Relaxed structures from a DFT study of phenol adsorbed on bare Mo(110)

They can include metastable forms and reference structures, such as a clean host or a free molecule. Learned potentials proposed many of the starting structures, and made any amorphous part.

A slab (C6H6Mo64O), relaxed in r2SCAN+rVV10 with the first 32 atoms held:
77
Lattice="10.8912 0 0 -3.6304 10.2683 0 0 0 28" pbc="T T F"
Mo 0.908 1.284 5
Mo 3.63 1.284 5
Mo 6.353 1.284 5
Mo 9.076 1.284 5
Mo 0 3.851 5
Mo 2.723 3.851 5
Mo 5.446 3.851 5
Mo 8.168 3.851 5
Mo -0.908 6.418 5
Mo 1.815 6.418 5
Mo 4.538 6.418 5
Mo 7.261 6.418 5
Mo -1.815 8.985 5
Mo 0.908 8.985 5
Mo 3.63 8.985 5
Mo 6.353 8.985 5
Mo 0 0 7.223
Mo 2.723 0 7.223
Mo 5.446 0 7.223
Mo 8.168 0 7.223
Mo -0.908 2.567 7.223
Mo 1.815 2.567 7.223
Mo 4.538 2.567 7.223
Mo 7.261 2.567 7.223
Mo -1.815 5.134 7.223
Mo 0.908 5.134 7.223
Mo 3.63 5.134 7.223
Mo 6.353 5.134 7.223
Mo -2.723 7.701 7.223
Mo 0 7.701 7.223
Mo 2.723 7.701 7.223
Mo 5.446 7.701 7.223
Mo 3.639 1.293 9.442
Mo 9.076 1.284 9.444
Mo 2.724 3.845 9.449
Mo 4.538 6.417 9.444
Mo 7.263 6.399 9.445
Mo -1.801 8.99 9.433
Mo 0.907 9.001 9.441
Mo 3.636 8.983 9.444
Mo 0.919 1.278 9.463
Mo 6.358 1.28 9.469
Mo 5.446 3.85 9.467
Mo 8.174 3.844 9.463
Mo -0.009 3.853 9.454
Mo -0.927 6.414 9.454
Mo 1.805 6.428 9.453
Mo 6.361 8.98 9.454
Mo 10.829 0.019 11.605
Mo -0.902 2.557 11.589
Mo 1.812 2.568 11.589
Mo 4.529 2.566 11.583
Mo 7.266 2.555 11.595
Mo 0.945 5.106 11.56
Mo 3.632 5.122 11.599
Mo 6.342 5.128 11.565
Mo -2.725 7.72 11.633
Mo 2.755 7.684 11.573
Mo 5.422 7.692 11.576
Mo 1.833 10.257 11.579
Mo 4.553 10.26 11.59
Mo -1.79 5.138 11.663
Mo 0.047 7.682 11.701
Mo -0.893 10.238 11.68
C -2.574 9.3 13.597
C -1.524 7.094 13.756
C -2.72 7.865 13.827
C -0.203 7.672 13.887
C -0.122 9.124 13.866
H -3.459 9.896 13.881
C -1.29 9.94 13.857
O -1.691 5.721 13.984
H -0.827 5.314 14.168
H 0.804 9.557 14.233
H 2.367 0.647 14.329
H 7.295 7.447 14.305
H 0.558 7.117 14.426

A slab (C6H6Mo64O), relaxed in r2SCAN+rVV10 with the first 32 atoms held:
77
Lattice="10.8912 0 0 -3.6304 10.2683 0 0 0 28" pbc="T T F"
Mo 0.908 1.284 5
Mo 3.63 1.284 5
Mo 6.353 1.284 5
Mo 9.076 1.284 5
Mo 0 3.851 5
Mo 2.723 3.851 5
Mo 5.446 3.851 5
Mo 8.168 3.851 5
Mo -0.908 6.418 5
Mo 1.815 6.418 5
Mo 4.538 6.418 5
Mo 7.261 6.418 5
Mo -1.815 8.985 5
Mo 0.908 8.985 5
Mo 3.63 8.985 5
Mo 6.353 8.985 5
Mo 0 0 7.223
Mo 2.723 0 7.223
Mo 5.446 0 7.223
Mo 8.168 0 7.223
Mo -0.908 2.567 7.223
Mo 1.815 2.567 7.223
Mo 4.538 2.567 7.223
Mo 7.261 2.567 7.223
Mo -1.815 5.134 7.223
Mo 0.908 5.134 7.223
Mo 3.63 5.134 7.223
Mo 6.353 5.134 7.223
Mo -2.723 7.701 7.223
Mo 0 7.701 7.223
Mo 2.723 7.701 7.223
Mo 5.446 7.701 7.223
Mo 3.625 1.285 9.448
Mo 9.064 1.277 9.439
Mo 8.17 3.834 9.444
Mo 5.442 3.853 9.445
Mo -0.89 6.422 9.445
Mo 1.819 6.431 9.441
Mo 4.537 6.418 9.448
Mo -1.818 8.987 9.446
Mo 0.895 1.292 9.46
Mo 6.351 1.287 9.463
Mo -0.002 3.849 9.453
Mo 2.71 3.857 9.458
Mo 7.273 6.41 9.46
Mo 0.902 8.989 9.462
Mo 3.628 8.986 9.465
Mo 6.353 8.989 9.45
Mo 5.437 0.008 11.599
Mo 1.866 2.53 11.634
Mo 4.551 2.578 11.572
Mo 7.249 2.583 11.587
Mo 3.649 5.145 11.581
Mo 6.314 5.154 11.579
Mo -0.026 7.709 11.595
Mo 2.732 7.705 11.574
Mo 5.434 7.705 11.603
Mo 8.131 7.73 11.573
Mo -0.904 10.255 11.577
Mo 4.539 10.264 11.579
Mo 7.25 10.257 11.576
Mo 9.976 2.582 11.665
Mo 0.904 5.149 11.657
Mo 9.037 5.155 11.712
C -0.354 5.704 13.736
C 0.689 3.489 13.765
C 9.137 3.643 13.8
C -0.575 2.816 13.865
C 0.846 4.906 13.87
C -1.666 5.088 13.878
O 1.79 2.668 13.971
H 2.602 3.214 13.999
H 8.208 3.196 14.148
H -0.277 6.742 14.064
H -0.606 1.856 14.366
H 1.718 5.316 14.365
H 8.436 5.637 14.376

A slab (C6H6Mo64O), relaxed in rev-vdW-DF2 with the first 32 atoms held:
77
Lattice="10.9054 0 0 -3.6351 10.2817 0 0 0 28.0364" pbc="T T F"
Mo 0.909 1.286 5.007
Mo 3.635 1.286 5.007
Mo 6.361 1.286 5.007
Mo 9.088 1.286 5.007
Mo 0 3.856 5.007
Mo 2.727 3.856 5.007
Mo 5.453 3.856 5.007
Mo 8.179 3.856 5.007
Mo -0.909 6.426 5.007
Mo 1.817 6.426 5.007
Mo 4.544 6.426 5.007
Mo 7.27 6.426 5.007
Mo -1.817 8.997 5.007
Mo 0.909 8.997 5.007
Mo 3.635 8.997 5.007
Mo 6.361 8.997 5.007
Mo 0 0 7.232
Mo 2.727 0 7.232
Mo 5.453 0 7.232
Mo 8.179 0 7.232
Mo -0.909 2.57 7.232
Mo 1.817 2.57 7.232
Mo 4.544 2.57 7.232
Mo 7.27 2.57 7.232
Mo -1.817 5.141 7.232
Mo 0.909 5.141 7.232
Mo 3.635 5.141 7.232
Mo 6.361 5.141 7.232
Mo -2.727 7.711 7.232
Mo 0 7.711 7.232
Mo 2.727 7.711 7.232
Mo 5.453 7.711 7.232
Mo -1.804 9.002 9.441
Mo 0.921 1.28 9.475
Mo 3.643 1.294 9.454
Mo 6.367 1.282 9.478
Mo 9.088 1.286 9.455
Mo 2.729 3.85 9.461
Mo -0.01 3.858 9.465
Mo 5.454 3.854 9.477
Mo 8.186 3.851 9.475
Mo -0.929 6.424 9.466
Mo 1.807 6.437 9.463
Mo 4.544 6.424 9.456
Mo 7.274 6.409 9.457
Mo 0.907 9.011 9.451
Mo 3.64 8.995 9.455
Mo 6.371 8.991 9.466
Mo 10.843 0.018 11.617
Mo -0.902 2.561 11.604
Mo 1.817 2.573 11.601
Mo 4.537 2.572 11.598
Mo 7.276 2.559 11.609
Mo 0.944 5.114 11.574
Mo 3.637 5.131 11.612
Mo 6.351 5.134 11.58
Mo -2.723 7.731 11.648
Mo 2.755 7.698 11.587
Mo 5.429 7.699 11.588
Mo 1.839 10.274 11.592
Mo 4.559 10.274 11.604
Mo -1.793 5.142 11.673
Mo 0.044 7.694 11.711
Mo -0.89 10.249 11.685
C -2.591 9.314 13.618
C -1.529 7.106 13.781
C -0.207 7.692 13.909
C -2.731 7.876 13.851
C -0.131 9.147 13.893
H -3.484 9.913 13.905
C -1.303 9.962 13.872
O -1.689 5.723 14.009
H -0.809 5.315 14.171
H 2.355 0.664 14.345
H 7.289 7.454 14.328
H 0.801 9.588 14.259
H 0.565 7.136 14.448

A slab (C6H6Mo64O), relaxed in vdW-DF2 with the first 32 atoms held:
77
Lattice="11.1831 0 0 -3.7277 10.5435 0 0 0 28.7504" pbc="T T F"
Mo 0.932 1.318 5.134
Mo 3.727 1.318 5.134
Mo 6.523 1.318 5.134
Mo 9.319 1.318 5.134
Mo 0 3.954 5.134
Mo 2.796 3.954 5.134
Mo 5.592 3.954 5.134
Mo 8.387 3.954 5.134
Mo -0.932 6.59 5.134
Mo 1.864 6.59 5.134
Mo 4.66 6.59 5.134
Mo 7.456 6.59 5.134
Mo -1.864 9.226 5.134
Mo 0.932 9.226 5.134
Mo 3.727 9.226 5.134
Mo 6.523 9.226 5.134
Mo 0 0 7.417
Mo 2.796 0 7.417
Mo 5.592 0 7.417
Mo 8.387 0 7.417
Mo -0.932 2.636 7.417
Mo 1.864 2.636 7.417
Mo 4.66 2.636 7.417
Mo 7.456 2.636 7.417
Mo -1.864 5.272 7.417
Mo 0.932 5.272 7.417
Mo 3.727 5.272 7.417
Mo 6.523 5.272 7.417
Mo -2.796 7.907 7.417
Mo 0 7.907 7.417
Mo 2.796 7.907 7.417
Mo 5.592 7.907 7.417
Mo 0.944 1.311 9.717
Mo 3.733 1.325 9.698
Mo 6.529 1.315 9.719
Mo 9.321 1.317 9.699
Mo 2.799 3.948 9.704
Mo -0.006 3.954 9.702
Mo 5.592 3.952 9.719
Mo 8.396 3.954 9.725
Mo -0.954 6.594 9.722
Mo 1.851 6.601 9.705
Mo 4.658 6.587 9.7
Mo 7.454 6.579 9.7
Mo -1.85 9.226 9.706
Mo 0.926 9.237 9.702
Mo 3.731 9.225 9.693
Mo 6.534 9.219 9.711
Mo 5.618 0.004 11.879
Mo 11.118 0.013 11.912
Mo -0.92 2.615 11.899
Mo 1.861 2.642 11.888
Mo 4.657 2.644 11.896
Mo 7.457 2.624 11.906
Mo 0.95 5.245 11.871
Mo -1.855 5.253 11.925
Mo 3.724 5.263 11.904
Mo 6.508 5.258 11.882
Mo 2.814 7.904 11.881
Mo 5.561 7.889 11.876
Mo 4.675 10.532 11.9
Mo 0.054 7.874 12.011
Mo 8.37 7.921 11.964
Mo -0.901 10.521 11.973
C -2.676 9.527 14.119
C -2.747 8.081 14.316
C -1.399 10.202 14.323
C -1.537 7.353 14.396
C -0.244 7.986 14.36
C -0.215 9.44 14.396
H 7.611 10.089 14.388
H 2.332 0.685 14.665
H -0.77 5.581 14.704
O -1.657 5.99 14.669
H 7.527 7.617 14.675
H 0.707 9.917 14.703
H 0.594 7.451 14.791
